Relaxed point defects in CoPS (P213)

Each is one defect in a periodic cell, named by the atoms that it adds and removes. Nearby atoms may have rearranged, and its site needn't be the most stable one. Unless it was free, the lattice is the bulk crystal's, which may come from another functional.

One Co vacancy (Co31P32S32, charge +3), relaxed in r2SCAN+rVV10:
95
Lattice="10.7797 0 0 0 10.7797 0 0 0 10.7797" pbc="T T T"
P 2.022 3.874 0.593
S 4.634 1.993 0.66
S 10.066 2.022 0.74
P 7.342 3.424 0.713
S 4.668 7.343 0.706
S 10.052 7.362 0.721
P 1.927 8.847 0.749
P 7.378 8.793 0.7
Co 3.999 4.066 1.317
Co 9.388 4.06 1.324
Co 6.741 6.751 1.347
Co 4.043 9.403 1.326
Co 9.429 9.45 1.341
Co 6.737 1.361 1.36
Co 1.361 6.74 1.36
P 8.849 0.755 1.928
P 3.871 0.596 2.019
S 0.662 4.639 1.992
S 6.099 4.673 1.954
P 8.798 6.132 1.955
P 3.427 6.15 1.978
S 6.16 10.021 1.983
S 0.736 10.067 2.018
P 6.148 1.98 3.426
S 3.406 3.407 3.404
S 8.783 3.429 3.408
P 0.716 7.342 3.424
P 6.117 7.347 3.423
S 3.411 8.783 3.424
S 8.799 8.806 3.416
P 0.597 2.019 3.87
Co 4.065 1.318 3.997
Co 9.403 1.328 4.044
Co 6.707 4.035 4.048
Co 4.05 6.707 4.033
Co 9.432 6.729 4.022
Co 1.318 3.998 4.061
Co 1.326 9.387 4.056
Co 6.721 9.408 4.058
S 1.995 0.661 4.632
S 7.342 0.706 4.666
P 4.652 4.652 4.652
P 10.008 4.678 4.662
S 1.954 6.1 4.671
S 7.348 6.112 4.661
P 4.661 10.009 4.677
P 10.029 10.022 4.669
S 4.673 1.953 6.098
P 1.981 3.425 6.144
P 7.348 3.424 6.113
S 4.664 7.349 6.111
S 10.047 7.358 6.113
P 1.96 8.795 6.128
P 7.356 8.802 6.123
S 10.019 1.982 6.161
Co 6.752 1.348 6.739
Co 1.36 1.36 6.734
Co 4.036 4.049 6.706
Co 9.41 4.059 6.721
Co 6.744 6.744 6.742
Co 4.025 9.431 6.727
Co 9.415 9.439 6.732
Co 1.351 6.74 6.75
P 3.425 0.716 7.337
S 0.707 4.667 7.341
S 6.112 4.663 7.349
P 3.424 6.117 7.345
P 8.795 0.704 7.377
P 8.804 6.128 7.352
S 6.115 10.047 7.358
S 0.723 10.05 7.359
P 0.754 1.928 8.846
P 6.132 1.956 8.797
S 3.427 3.409 8.78
S 8.804 3.42 8.797
P 0.705 7.377 8.795
P 6.128 7.354 8.803
S 3.42 8.797 8.803
S 8.821 8.82 8.817
Co 4.06 1.323 9.385
Co 9.451 1.343 9.428
Co 1.328 4.04 9.401
Co 6.727 4.022 9.432
Co 4.061 6.721 9.408
Co 9.441 6.734 9.411
Co 1.344 9.428 9.447
Co 6.734 9.412 9.438
P 4.675 4.662 10.01
P 10.02 4.67 10.03
S 7.358 6.113 10.044
S 1.984 6.161 10.02
P 4.67 10.028 10.02
S 2.019 0.734 10.059
S 7.36 0.721 10.051
P 10.067 10.067 10.066

One Co vacancy (Co31P32S32, charge +2, atomic moments summing to 0.8 μB), loosely relaxed in r2SCAN+rVV10:
95
Lattice="10.7797 0 0 0 10.7797 0 0 0 10.7797" pbc="T T T"
P 2.002 3.772 0.619
S 4.65 1.977 0.675
S 10.054 2.024 0.724
P 7.343 3.422 0.718
S 4.666 7.342 0.711
S 10.05 7.363 0.725
P 7.373 8.796 0.709
P 1.925 8.836 0.754
Co 3.999 4.046 1.325
Co 9.388 4.065 1.328
Co 4.035 9.41 1.328
Co 9.426 9.451 1.342
Co 6.745 1.36 1.361
Co 1.359 6.74 1.36
Co 6.741 6.749 1.351
P 8.858 0.758 1.936
P 3.766 0.61 2.012
S 0.672 4.653 1.992
S 6.099 4.672 1.957
P 3.422 6.14 1.976
P 8.8 6.134 1.962
S 6.153 10.026 1.977
S 0.733 10.057 2.017
P 6.137 1.971 3.428
S 3.405 3.417 3.419
S 8.792 3.426 3.415
P 0.721 7.348 3.428
P 6.12 7.35 3.426
S 3.411 8.789 3.428
S 8.804 8.811 3.421
P 0.653 1.998 3.601
Co 4.039 1.321 4.002
Co 9.428 1.335 4.042
Co 6.709 4.031 4.049
Co 4.054 6.712 4.031
Co 9.437 6.727 4.027
Co 1.32 4.016 4.065
Co 1.326 9.393 4.062
Co 6.72 9.412 4.058
S 1.957 0.697 4.658
S 7.35 0.712 4.665
P 4.654 4.655 4.657
P 10.023 4.666 4.664
S 1.96 6.109 4.672
S 7.353 6.112 4.662
P 4.656 10.021 4.672
P 10.037 10.037 4.668
S 4.672 1.952 6.1
S 10.041 1.97 6.139
P 1.966 3.415 6.132
P 7.353 3.422 6.111
S 4.665 7.352 6.112
S 10.05 7.36 6.115
P 1.962 8.803 6.127
P 7.36 8.807 6.122
Co 6.752 1.351 6.739
Co 4.03 4.044 6.709
Co 9.412 4.055 6.725
Co 6.746 6.745 6.744
Co 4.028 9.435 6.728
Co 9.418 9.445 6.73
Co 1.365 1.355 6.757
Co 1.355 6.744 6.753
P 3.424 0.718 7.341
S 0.711 4.666 7.348
S 6.113 4.661 7.35
P 3.423 6.115 7.345
P 8.809 0.723 7.366
P 8.809 6.126 7.352
S 0.725 10.05 7.367
S 6.119 10.048 7.359
P 0.746 1.929 8.843
P 6.136 1.958 8.799
S 3.423 3.412 8.787
S 8.806 3.418 8.8
P 0.713 7.375 8.8
P 6.127 7.354 8.806
S 3.421 8.799 8.805
S 8.822 8.821 8.816
Co 4.066 1.324 9.39
Co 9.447 1.344 9.431
Co 1.323 4.034 9.417
Co 6.726 4.024 9.435
Co 4.058 6.72 9.41
Co 9.443 6.734 9.415
Co 6.734 9.413 9.442
Co 1.346 9.432 9.457
P 4.668 4.657 10.02
P 10.021 4.671 10.036
S 7.358 6.114 10.046
S 1.974 6.151 10.026
P 4.67 10.03 10.025
S 2.025 0.737 10.06
S 7.362 0.721 10.052
P 10.063 10.069 10.068

One Co vacancy (Co31P32S32, charge +4, atomic moments summing to 0.8 μB), relaxed in r2SCAN+rVV10:
95
Lattice="10.7797 0 0 0 10.7797 0 0 0 10.7797" pbc="T T T"
P 2.027 3.879 0.593
S 4.634 1.998 0.66
S 10.058 2.019 0.747
P 7.34 3.423 0.717
S 4.67 7.343 0.705
S 10.051 7.357 0.716
P 1.941 8.841 0.732
P 7.376 8.789 0.7
Co 4.001 4.067 1.318
Co 9.394 4.058 1.325
Co 6.743 6.752 1.347
Co 4.046 9.405 1.323
Co 9.439 9.455 1.339
Co 6.733 1.361 1.363
Co 1.363 6.736 1.358
P 8.837 0.759 1.936
P 3.888 0.601 2.023
S 0.662 4.638 1.995
S 6.101 4.676 1.954
P 3.429 6.148 1.977
P 8.8 6.135 1.957
S 0.71 10.005 2.014
S 6.159 10.021 1.982
P 6.147 1.983 3.428
S 3.406 3.409 3.404
S 8.782 3.433 3.411
P 0.719 7.339 3.427
P 6.115 7.345 3.424
S 3.412 8.787 3.424
S 8.798 8.807 3.418
P 0.595 2.031 3.893
Co 4.067 1.321 4
Co 9.401 1.329 4.048
Co 6.708 4.037 4.046
Co 4.049 6.709 4.033
Co 9.432 6.734 4.022
Co 1.318 4.005 4.062
Co 1.327 9.404 4.051
Co 6.722 9.41 4.055
S 2.002 0.671 4.634
S 7.339 0.71 4.67
P 4.653 4.653 4.651
P 10.009 4.681 4.663
S 1.957 6.103 4.673
S 7.348 6.112 4.661
P 4.665 10.013 4.671
P 10.027 10.025 4.672
S 4.674 1.956 6.1
P 1.982 3.428 6.147
P 7.348 3.427 6.115
S 4.665 7.349 6.109
S 10.046 7.357 6.113
P 1.957 8.788 6.135
P 7.356 8.803 6.12
S 10.016 1.986 6.167
Co 6.75 1.35 6.742
Co 1.36 1.36 6.732
Co 4.036 4.049 6.706
Co 9.409 4.059 6.724
Co 1.349 6.74 6.748
Co 6.746 6.742 6.74
Co 4.027 9.432 6.72
Co 9.415 9.438 6.733
P 3.429 0.72 7.338
S 0.707 4.668 7.343
S 6.11 4.661 7.349
P 3.424 6.117 7.344
P 8.791 0.703 7.379
P 8.803 6.128 7.352
S 6.113 10.043 7.358
S 0.721 10.052 7.35
P 0.751 1.926 8.849
P 6.134 1.956 8.799
S 3.427 3.41 8.782
S 8.804 3.419 8.8
P 0.702 7.371 8.79
P 6.128 7.351 8.801
S 3.42 8.801 8.799
S 8.817 8.814 8.815
Co 4.058 1.324 9.39
Co 9.45 1.339 9.434
Co 1.328 4.037 9.402
Co 6.728 4.024 9.431
Co 4.06 6.724 9.407
Co 9.439 6.731 9.411
Co 1.344 9.422 9.44
Co 6.736 9.413 9.433
P 4.676 4.662 10.01
P 10.023 4.669 10.027
S 7.359 6.113 10.044
S 1.985 6.159 10.018
P 4.676 10.031 10.014
S 2.014 0.721 10.052
S 7.359 0.72 10.054
P 10.064 10.062 10.05

One P vacancy (Co32P31S32, charge +1), loosely relaxed in r2SCAN+rVV10:
95
Lattice="10.7797 0 0 0 10.7797 0 0 0 10.7797" pbc="T T T"
S 4.665 1.989 0.731
S 10.061 1.972 0.729
P 7.353 3.428 0.715
S 4.664 7.376 0.7
S 10.046 7.359 0.722
P 1.96 8.822 0.725
P 7.358 8.817 0.717
P 1.985 3.432 0.761
Co 6.759 1.358 1.345
Co 9.408 4.054 1.344
Co 6.745 6.757 1.343
Co 9.421 9.444 1.331
Co 4.032 9.454 1.332
Co 1.372 1.373 1.37
Co 4.043 4.086 1.358
Co 1.346 6.757 1.355
P 3.399 6.156 1.928
P 8.824 0.729 1.959
P 3.432 0.766 1.984
S 0.731 4.667 1.986
S 6.118 4.674 1.96
P 8.804 6.125 1.959
S 0.729 10.061 1.971
S 6.12 10.057 1.959
P 6.159 1.928 3.397
P 0.765 1.983 3.432
S 8.818 3.4 3.432
P 0.717 7.352 3.426
P 6.117 7.377 3.394
S 3.433 8.82 3.398
S 8.814 8.808 3.414
S 3.581 3.583 3.577
Co 9.453 1.334 4.031
Co 4.085 1.36 4.042
Co 6.79 3.958 4.024
Co 9.428 6.721 4.024
Co 4.022 6.792 3.959
Co 1.362 4.042 4.084
Co 1.345 9.409 4.052
Co 6.731 9.414 4.051
S 1.986 0.729 4.665
S 7.377 0.702 4.662
P 10.048 4.664 4.67
S 1.958 6.122 4.67
S 7.293 6.093 4.652
P 4.669 10.049 4.663
P 10.057 10.045 4.658
S 4.671 1.964 6.118
S 10.057 1.959 6.12
P 7.38 3.396 6.117
S 4.651 7.298 6.09
S 10.04 7.354 6.114
P 1.961 8.804 6.122
P 7.354 8.802 6.113
P 1.931 3.398 6.153
Co 6.757 1.348 6.746
Co 9.415 4.053 6.731
Co 6.735 6.737 6.734
Co 4.025 9.43 6.719
Co 9.419 9.439 6.721
Co 1.358 1.347 6.755
Co 3.96 4.025 6.79
Co 1.344 6.746 6.755
P 3.425 0.722 7.349
S 6.089 4.655 7.293
P 8.816 0.722 7.356
S 0.701 4.664 7.378
P 3.397 6.118 7.375
P 8.801 6.119 7.353
S 0.722 10.048 7.358
S 6.113 10.043 7.353
P 0.728 1.961 8.823
P 6.122 1.962 8.805
S 3.398 3.437 8.816
S 8.806 3.419 8.813
P 0.72 7.359 8.817
P 6.117 7.355 8.801
S 3.42 8.818 8.806
S 8.808 8.81 8.806
Co 4.051 1.347 9.41
Co 9.442 1.334 9.42
Co 6.718 4.025 9.427
Co 4.053 6.734 9.414
Co 9.437 6.724 9.418
Co 1.332 9.422 9.442
Co 6.723 9.42 9.437
Co 1.333 4.032 9.451
S 7.358 0.723 10.044
S 7.352 6.113 10.038
P 10.047 10.05 10.049
P 4.655 10.06 10.045
S 1.968 0.73 10.06
P 4.662 4.67 10.05
P 10.043 4.66 10.058
S 1.959 6.122 10.055

One P vacancy (Co32P31S32, charge +3), loosely relaxed in r2SCAN+rVV10:
95
Lattice="10.7797 0 0 0 10.7797 0 0 0 10.7797" pbc="T T T"
S 4.672 1.979 0.724
S 10.05 1.971 0.723
P 1.933 3.421 0.741
P 7.343 3.426 0.717
S 4.664 7.377 0.703
S 10.044 7.36 0.721
P 1.958 8.821 0.72
P 7.359 8.821 0.715
Co 6.758 1.359 1.344
Co 9.403 4.056 1.348
Co 6.736 6.758 1.348
Co 9.42 9.441 1.334
Co 4.033 9.454 1.335
Co 1.358 1.358 1.357
Co 4.023 4.069 1.432
Co 1.344 6.756 1.356
P 3.427 0.739 1.944
P 3.389 6.181 1.941
P 8.823 0.723 1.957
S 0.721 4.676 1.98
S 6.126 4.679 1.976
P 8.803 6.13 1.959
S 0.722 10.052 1.969
S 6.123 10.058 1.959
P 0.748 1.939 3.421
P 6.183 1.943 3.393
S 3.397 3.401 3.394
S 8.84 3.396 3.432
P 0.716 7.348 3.422
P 6.125 7.394 3.398
S 3.433 8.84 3.394
S 8.817 8.807 3.415
Co 9.455 1.339 4.031
Co 4.067 1.423 4.026
Co 6.835 3.966 4.027
Co 9.435 6.721 4.025
Co 4.025 6.836 3.965
Co 1.429 4.03 4.073
Co 1.348 9.406 4.053
Co 6.736 9.426 4.053
S 1.98 0.721 4.674
S 7.379 0.703 4.662
P 10.06 4.668 4.672
S 1.97 6.134 4.682
S 7.297 6.1 4.657
P 10.056 10.043 4.662
P 4.674 10.058 4.667
S 4.68 1.981 6.124
S 10.06 1.961 6.122
P 7.401 3.399 6.124
S 4.656 7.301 6.098
S 10.045 7.356 6.118
P 1.96 8.803 6.127
P 7.357 8.805 6.115
P 1.951 3.394 6.177
Co 6.758 1.352 6.736
Co 9.429 4.054 6.734
Co 6.74 6.738 6.736
Co 4.029 9.438 6.718
Co 9.423 9.439 6.723
Co 1.363 1.345 6.754
Co 3.971 4.029 6.835
Co 1.351 6.74 6.759
P 3.428 0.724 7.345
S 6.097 4.66 7.291
P 8.819 0.721 7.354
S 0.704 4.663 7.378
P 3.403 6.122 7.394
P 8.809 6.12 7.358
S 0.725 10.047 7.361
S 6.119 10.048 7.354
P 0.725 1.961 8.82
P 6.126 1.966 8.802
S 3.394 3.437 8.84
S 8.805 3.42 8.817
P 0.721 7.358 8.818
P 6.117 7.353 8.806
S 3.421 8.821 8.804
S 8.808 8.809 8.805
Co 9.439 1.335 9.417
Co 4.05 1.355 9.408
Co 6.72 4.027 9.435
Co 4.054 6.737 9.426
Co 9.438 6.726 9.42
Co 1.333 9.419 9.439
Co 6.723 9.422 9.435
Co 1.336 4.035 9.451
S 7.357 0.725 10.044
S 7.354 6.118 10.044
P 10.044 10.049 10.048
P 4.657 10.062 10.04
S 1.964 0.726 10.051
P 4.663 4.677 10.064
P 10.041 4.665 10.057
S 1.959 6.126 10.057

One P vacancy (Co32P31S32, charge -1, atomic moments summing to 1.9 μB), loosely relaxed in r2SCAN+rVV10:
95
Lattice="10.7797 0 0 0 10.7797 0 0 0 10.7797" pbc="T T T"
S 4.668 1.985 0.734
S 10.061 1.968 0.723
P 7.36 3.431 0.732
S 4.663 7.369 0.72
S 10.053 7.357 0.725
P 1.967 8.821 0.733
P 7.352 8.813 0.725
P 1.99 3.428 0.758
Co 4.042 4.073 1.346
Co 9.441 4.057 1.322
Co 6.758 6.751 1.35
Co 9.417 9.446 1.332
Co 4.028 9.472 1.33
Co 1.368 1.369 1.365
Co 6.755 1.359 1.358
Co 1.363 6.754 1.36
P 8.819 0.733 1.964
P 3.431 0.765 1.985
S 0.744 4.668 1.983
S 6.114 4.669 1.978
P 3.428 6.131 1.965
P 8.815 6.115 1.961
S 0.723 10.062 1.971
S 6.113 10.055 1.968
P 0.761 1.989 3.429
P 6.132 1.962 3.423
S 8.853 3.411 3.397
P 6.104 7.342 3.409
P 0.734 7.358 3.433
S 8.805 8.803 3.418
S 3.399 8.855 3.409
S 3.54 3.539 3.547
Co 9.464 1.331 4.023
Co 4.071 1.354 4.038
Co 6.789 3.986 4.025
Co 9.441 6.716 4.025
Co 4.025 6.783 3.988
Co 6.72 9.406 4.05
Co 1.363 4.04 4.073
Co 1.323 9.437 4.055
S 1.979 0.74 4.662
S 7.362 0.712 4.657
P 10.061 4.652 4.652
S 1.981 6.116 4.667
S 7.319 6.089 4.657
P 10.042 10.046 4.659
P 4.65 10.057 4.651
S 4.667 1.972 6.11
S 10.048 1.962 6.111
P 1.938 3.405 6.137
P 7.346 3.401 6.1
S 4.658 7.304 6.089
S 10.043 7.351 6.11
P 1.96 8.81 6.11
P 7.346 8.8 6.109
Co 9.407 4.049 6.721
Co 6.739 6.738 6.743
Co 4.023 9.43 6.718
Co 9.412 9.436 6.723
Co 6.751 1.348 6.754
Co 1.353 1.354 6.754
Co 3.97 4.031 6.782
Co 1.349 6.75 6.753
P 3.425 0.726 7.342
P 8.81 0.724 7.35
S 6.094 4.655 7.321
P 8.802 6.114 7.346
S 0.703 4.664 7.366
P 3.406 6.123 7.371
S 0.72 10.048 7.357
S 6.107 10.04 7.351
P 0.728 1.964 8.82
P 6.123 1.964 8.81
S 3.407 3.436 8.818
S 8.807 3.419 8.805
P 0.725 7.356 8.816
P 6.117 7.352 8.808
S 3.42 8.816 8.807
S 8.807 8.808 8.808
Co 4.054 1.345 9.408
Co 9.443 1.331 9.415
Co 1.335 4.033 9.446
Co 6.719 4.028 9.436
Co 4.055 6.731 9.418
Co 9.441 6.723 9.413
Co 1.331 9.42 9.445
Co 6.722 9.419 9.438
P 10.046 4.659 10.047
S 7.354 6.111 10.044
P 4.656 10.056 10.048
S 1.969 0.73 10.057
S 7.356 0.724 10.052
P 4.666 4.67 10.058
S 1.964 6.121 10.058
P 10.045 10.048 10.05

One P vacancy (Co32P31S32, charge -3, atomic moments summing to 1.9 μB), loosely relaxed in r2SCAN+rVV10:
95
Lattice="10.7797 0 0 0 10.7797 0 0 0 10.7797" pbc="T T T"
S 4.669 1.981 0.742
S 10.062 1.971 0.721
P 7.357 3.428 0.732
S 4.657 7.36 0.717
S 10.052 7.355 0.723
P 1.97 8.817 0.731
P 7.352 8.807 0.725
P 1.994 3.431 0.76
Co 4.042 4.067 1.349
Co 9.437 4.058 1.325
Co 6.755 6.745 1.347
Co 9.418 9.447 1.33
Co 4.026 9.468 1.332
Co 1.369 1.368 1.365
Co 6.753 1.356 1.367
Co 1.367 6.753 1.356
P 8.821 0.738 1.966
P 3.431 0.762 1.991
S 0.743 4.668 1.98
S 6.115 4.664 1.997
P 3.432 6.124 1.974
P 8.814 6.114 1.964
S 0.726 10.062 1.97
S 6.112 10.051 1.97
P 0.762 1.993 3.43
P 6.124 1.975 3.434
S 8.855 3.415 3.398
P 6.098 7.337 3.41
P 0.736 7.359 3.43
S 8.808 8.804 3.417
S 3.399 8.857 3.413
S 3.517 3.521 3.518
Co 4.066 1.347 4.04
Co 9.467 1.334 4.025
Co 6.795 3.992 4.028
Co 9.44 6.718 4.024
Co 4.03 6.794 3.991
Co 6.719 9.407 4.049
Co 1.345 4.042 4.065
Co 1.326 9.439 4.058
S 1.979 0.746 4.665
S 7.36 0.715 4.66
P 10.063 4.657 4.655
S 1.994 6.117 4.663
S 7.315 6.085 4.652
P 10.043 10.049 4.656
P 4.653 10.066 4.655
S 4.663 1.995 6.112
S 10.051 1.971 6.11
P 1.973 3.432 6.118
P 7.339 3.411 6.095
S 4.653 7.323 6.084
S 10.04 7.351 6.107
P 1.966 8.814 6.111
P 7.344 8.8 6.107
Co 9.406 4.055 6.72
Co 6.737 6.741 6.739
Co 1.348 6.758 6.747
Co 4.025 9.445 6.717
Co 9.412 9.442 6.719
Co 1.356 1.368 6.753
Co 6.745 1.351 6.755
Co 3.992 4.032 6.786
P 8.809 0.731 7.347
S 6.084 4.655 7.317
P 3.41 6.102 7.336
P 8.799 6.114 7.343
P 3.43 0.742 7.352
S 0.716 4.66 7.36
S 6.106 10.043 7.351
S 0.723 10.054 7.356
P 0.734 1.97 8.821
P 6.113 1.965 8.816
S 8.804 3.422 8.803
P 6.111 7.344 8.801
P 0.729 7.35 8.811
S 3.419 8.807 8.802
S 8.807 8.809 8.804
S 3.414 3.404 8.853
Co 4.055 1.327 9.436
Co 9.445 1.333 9.415
Co 6.714 4.024 9.437
Co 4.052 6.721 9.405
Co 9.44 6.722 9.411
Co 1.33 9.417 9.446
Co 6.719 9.409 9.439
Co 1.332 4.027 9.466
P 10.047 4.658 10.045
S 1.969 6.11 10.05
S 7.348 6.105 10.039
P 4.656 10.046 10.049
P 10.045 10.049 10.047
S 1.969 0.724 10.059
S 7.354 0.722 10.052
P 4.655 4.655 10.066

One P vacancy (Co32P31S32, charge +2, atomic moments summing to 0.9 μB), relaxed in r2SCAN+rVV10:
95
Lattice="10.7797 0 0 0 10.7797 0 0 0 10.7797" pbc="T T T"
S 4.669 1.983 0.724
S 10.056 1.971 0.725
P 1.958 3.43 0.747
P 7.351 3.427 0.718
S 4.665 7.376 0.701
S 10.046 7.36 0.721
P 1.958 8.822 0.721
P 7.359 8.817 0.715
Co 6.759 1.359 1.344
Co 9.407 4.054 1.347
Co 6.741 6.758 1.346
Co 9.42 9.443 1.332
Co 4.033 9.453 1.332
Co 1.365 1.368 1.365
Co 4.028 4.078 1.4
Co 1.345 6.758 1.357
P 3.393 6.177 1.937
P 8.824 0.726 1.957
P 3.43 0.751 1.958
S 0.723 4.673 1.982
S 6.123 4.676 1.976
P 8.803 6.127 1.959
S 0.725 10.058 1.969
S 6.123 10.058 1.959
P 6.18 1.938 3.393
P 0.751 1.959 3.429
S 3.437 3.438 3.434
S 8.835 3.394 3.433
P 0.719 7.352 3.427
P 6.122 7.388 3.396
S 3.434 8.836 3.393
S 8.816 8.807 3.415
Co 9.453 1.333 4.032
Co 4.079 1.4 4.029
Co 6.827 3.962 4.028
Co 9.434 6.719 4.023
Co 4.025 6.827 3.963
Co 1.349 9.41 4.05
Co 1.402 4.031 4.077
Co 6.734 9.42 4.052
S 1.982 0.724 4.671
S 7.378 0.702 4.663
P 10.055 4.665 4.675
S 1.972 6.129 4.676
S 7.294 6.097 4.656
P 10.058 10.042 4.66
P 4.674 10.054 4.666
S 4.675 1.978 6.123
S 10.058 1.959 6.122
P 7.392 3.396 6.122
S 4.656 7.3 6.095
S 10.044 7.356 6.115
P 1.962 8.804 6.123
P 7.357 8.805 6.116
P 1.94 3.394 6.173
Co 6.758 1.349 6.742
Co 9.421 4.055 6.734
Co 6.737 6.739 6.736
Co 4.026 9.436 6.719
Co 9.421 9.44 6.722
Co 1.36 1.347 6.756
Co 3.964 4.027 6.826
Co 1.347 6.744 6.758
P 3.425 0.725 7.347
S 6.093 4.659 7.291
P 8.817 0.722 7.358
S 0.702 4.666 7.378
P 3.399 6.122 7.386
P 8.804 6.122 7.354
S 0.723 10.047 7.359
S 6.115 10.045 7.355
P 0.724 1.961 8.822
P 6.125 1.963 8.804
S 3.392 3.435 8.834
S 8.804 3.419 8.816
P 0.72 7.361 8.818
P 6.12 7.356 8.804
S 3.421 8.82 8.805
S 8.808 8.809 8.805
Co 4.051 1.35 9.409
Co 9.441 1.335 9.42
Co 6.717 4.025 9.433
Co 4.055 6.735 9.42
Co 9.438 6.725 9.419
Co 1.333 9.422 9.44
Co 6.723 9.421 9.438
Co 1.332 4.035 9.45
S 7.359 0.723 10.044
S 7.354 6.115 10.042
P 10.046 10.049 10.048
P 4.658 10.06 10.042
S 1.966 0.729 10.056
P 4.662 4.674 10.057
P 10.04 4.663 10.058
S 1.959 6.126 10.057

One P vacancy (Co32P31S32, charge -2, atomic moments summing to 0.9 μB), loosely relaxed in r2SCAN+rVV10:
95
Lattice="10.7797 0 0 0 10.7797 0 0 0 10.7797" pbc="T T T"
S 4.667 1.982 0.741
S 10.06 1.971 0.723
P 7.355 3.431 0.732
S 4.66 7.361 0.717
S 10.053 7.357 0.722
P 1.968 8.819 0.731
P 7.351 8.811 0.724
P 1.993 3.429 0.758
Co 9.437 4.058 1.321
Co 6.758 6.75 1.349
Co 9.417 9.447 1.33
Co 4.027 9.467 1.332
Co 1.366 1.367 1.365
Co 6.754 1.358 1.362
Co 4.041 4.068 1.352
Co 1.363 6.753 1.356
P 8.819 0.736 1.965
P 3.428 0.763 1.99
S 0.741 4.667 1.98
S 6.114 4.667 1.985
P 3.428 6.125 1.966
P 8.816 6.115 1.961
S 0.723 10.061 1.97
S 6.111 10.055 1.968
P 0.761 1.991 3.428
P 6.126 1.967 3.428
S 8.853 3.415 3.397
P 6.103 7.343 3.41
P 0.736 7.355 3.431
S 8.806 8.806 3.417
S 3.398 8.856 3.411
S 3.524 3.526 3.521
Co 9.465 1.333 4.024
Co 4.068 1.352 4.038
Co 6.782 3.99 4.03
Co 9.44 6.718 4.024
Co 4.028 6.783 3.99
Co 6.72 9.41 4.049
Co 1.352 4.041 4.065
Co 1.322 9.438 4.056
S 1.98 0.743 4.664
S 7.36 0.717 4.66
P 10.062 4.653 4.652
S 1.983 6.114 4.667
S 7.319 6.09 4.657
P 4.65 10.064 4.651
P 10.042 10.05 4.659
S 4.666 1.987 6.11
S 10.053 1.968 6.111
P 1.969 3.429 6.12
P 7.345 3.408 6.103
S 4.657 7.325 6.089
S 10.043 7.352 6.107
P 1.963 8.816 6.111
P 7.345 8.803 6.109
Co 9.411 4.052 6.72
Co 6.74 6.742 6.742
Co 1.349 6.76 6.75
Co 4.025 9.442 6.716
Co 9.412 9.44 6.721
Co 1.357 1.366 6.751
Co 6.75 1.352 6.758
Co 3.991 4.03 6.783
P 8.811 0.729 7.349
S 6.089 4.658 7.322
P 3.409 6.107 7.341
P 8.803 6.114 7.343
P 3.43 0.74 7.352
S 0.718 4.663 7.361
S 6.107 10.045 7.351
S 0.723 10.056 7.356
P 0.735 1.968 8.82
P 6.112 1.964 8.815
S 8.806 3.421 8.804
P 6.111 7.346 8.804
P 0.727 7.351 8.813
S 3.42 8.808 8.803
S 8.808 8.809 8.806
S 3.411 3.399 8.852
Co 4.057 1.322 9.436
Co 9.446 1.333 9.415
Co 6.715 4.027 9.436
Co 4.051 6.721 9.408
Co 9.438 6.723 9.412
Co 1.331 9.417 9.444
Co 6.721 9.413 9.437
Co 1.331 4.027 9.465
P 10.047 4.66 10.044
S 7.35 6.108 10.042
P 4.657 10.043 10.049
P 10.046 10.049 10.048
S 1.969 0.724 10.059
S 7.354 0.724 10.051
P 4.65 4.652 10.062
S 1.967 6.113 10.052

One S vacancy (Co32P32S31, charge +2), loosely relaxed in r2SCAN+rVV10:
95
Lattice="10.7797 0 0 0 10.7797 0 0 0 10.7797" pbc="T T T"
S 4.684 1.975 0.718
S 10.065 1.973 0.728
P 7.375 3.42 0.717
S 4.664 7.362 0.728
S 10.056 7.366 0.72
P 1.966 8.825 0.727
P 7.363 8.817 0.724
P 1.991 3.433 0.762
Co 4.081 4.076 1.247
Co 9.423 4.057 1.329
Co 4.035 9.448 1.335
Co 9.424 9.448 1.333
Co 1.375 1.375 1.374
Co 6.762 1.363 1.352
Co 1.353 6.76 1.36
Co 6.751 6.753 1.352
S 6.117 4.677 1.923
P 3.408 6.094 1.93
P 8.826 0.732 1.962
P 3.434 0.764 1.986
S 0.718 4.684 1.974
P 8.816 6.127 1.952
S 0.73 10.066 1.972
S 6.12 10.059 1.96
P 6.097 1.93 3.408
P 0.765 1.988 3.433
S 8.795 3.415 3.41
P 0.722 7.373 3.418
P 6.12 7.353 3.408
S 3.414 8.795 3.41
S 8.807 8.813 3.415
Co 9.448 1.339 4.032
Co 6.649 4.028 4.043
Co 4.045 6.646 4.026
Co 9.436 6.726 4.021
Co 4.078 1.25 4.078
Co 1.247 4.082 4.073
Co 1.33 9.42 4.055
Co 6.715 9.419 4.05
S 1.974 0.719 4.681
S 7.367 0.729 4.661
P 4.737 4.734 4.735
P 9.997 4.676 4.66
S 1.92 6.116 4.675
S 7.349 6.123 4.661
P 4.66 9.998 4.672
P 10.046 10.054 4.661
S 4.678 1.925 6.113
S 10.059 1.962 6.117
P 1.933 3.408 6.092
P 7.356 3.408 6.115
S 4.663 7.35 6.122
S 10.051 7.363 6.115
P 1.955 8.813 6.122
P 7.36 8.816 6.119
Co 4.03 4.047 6.646
Co 6.756 1.354 6.747
Co 9.423 4.053 6.712
Co 6.751 6.749 6.747
Co 4.025 9.436 6.722
Co 9.42 9.447 6.723
Co 1.363 1.353 6.758
Co 1.352 6.749 6.752
S 6.123 4.664 7.348
P 3.42 0.723 7.368
P 8.819 0.729 7.359
S 0.73 4.662 7.365
P 3.41 6.12 7.351
P 8.819 6.123 7.356
S 0.723 10.056 7.366
S 6.117 10.052 7.361
P 0.731 1.964 8.825
P 6.126 1.953 8.814
S 3.414 3.414 8.791
S 8.812 3.42 8.803
P 0.729 7.361 8.818
P 6.124 7.357 8.817
S 3.421 8.808 8.81
S 8.812 8.812 8.808
Co 4.055 1.331 9.418
Co 9.448 1.336 9.42
Co 1.336 4.033 9.446
Co 6.727 4.023 9.433
Co 4.054 6.714 9.417
Co 9.448 6.726 9.417
Co 1.334 9.422 9.446
Co 6.726 9.418 9.444
P 4.674 4.661 9.996
P 10.051 4.662 10.046
S 7.363 6.115 10.048
S 1.972 0.729 10.063
S 7.366 0.721 10.053
S 1.961 6.119 10.056
P 4.66 10.047 10.05
P 10.05 10.053 10.051
